Relaxed crystal structures

Pb5(AsO4)3Cl (P63/m), relaxed in r2SCAN+rVV10:
{"group": "P6_3/m", "cell": {"a": 10.229, "c": 7.35}, "sites": [["Pb", "4f", "1/3", "2/3", 0.0048], ["Pb", "6h", 0.2516, 0.0085, 0.25], ["As", "6h", 0.4083, 0.3803, 0.25], ["O", "6h", 0.1614, 0.6687, 0.25], ["O", "6h", 0.5162, 0.117, 0.25], ["O", "12i", 0.0938, 0.3593, 0.5664], ["Cl", "2b", 0, 0, 0]]}

Pb5As3O9Cl (P63/m), relaxed in r2SCAN+rVV10:
{"group": "P6_3/m", "cell": {"a": 10.273, "c": 7.036}, "sites": [["Pb", "4f", "1/3", "2/3", -0.0088], ["Pb", "6h", 0.2636, 0.0346, 0.25], ["As", "6h", 0.4134, 0.4001, 0.25], ["O", "6h", 0.6132, 0.4653, 0.25], ["O", "12i", 0.3703, 0.2754, 0.0595], ["Cl", "2b", 0, 0, 0]]}

PbReO4Cl (P63/m), relaxed in r2SCAN+rVV10:
{"group": "P6_3/m", "cell": {"a": 12.143, "c": 5.979}, "sites": [["Pb", "6h", 0.3184, 0.1909, 0.25], ["Re", "6h", 0.4028, 0.905, 0.25], ["O", "6h", 0.4208, 0.0557, 0.25], ["O", "6h", 0.5539, 0.9258, 0.25], ["O", "12i", 0.3229, 0.8222, 0.012], ["Cl", "6h", 0.1294, 0.9133, 0.25]]}

Pb10Si6O21Cl2 (P63/m), relaxed in r2SCAN+rVV10:
{"group": "P6_3/m", "cell": {"a": 10.215, "c": 13.57}, "sites": [["Pb", "12i", 0.2557, -0.005, 0.1076], ["Pb", "4f", "1/3", "2/3", 0.0022], ["Pb", "2c", "1/3", "2/3", 0.25], ["Pb", "2d", "2/3", "1/3", 0.25], ["Si", "12i", 0.402, 0.3833, 0.1374], ["O", "12i", 0.3356, 0.2465, 0.0563], ["O", "12i", 0.3212, 0.4832, 0.1247], ["O", "12i", 0.5859, 0.4804, 0.1277], ["O", "6h", 0.3681, 0.305, 0.25], ["Cl", "2a", 0, 0, 0.25], ["Cl", "2b", 0, 0, 0]]}

Pb7As6O21Cl2 (P63/m), relaxed in r2SCAN+rVV10:
{"group": "P6_3/m", "cell": {"a": 10.564, "c": 13.49}, "sites": [["Pb", "12i", 0.2461, -0.0162, 0.1112], ["Pb", "2c", "1/3", "2/3", 0.25], ["As", "12i", 0.3949, 0.3861, 0.1347], ["O", "12i", 0.3267, 0.2434, 0.0553], ["O", "12i", 0.2816, 0.4542, 0.1384], ["O", "12i", 0.5694, 0.5087, 0.1194], ["O", "6h", 0.3761, 0.2956, 0.25], ["Cl", "2a", 0, 0, 0.25], ["Cl", "2b", 0, 0, 0]]}
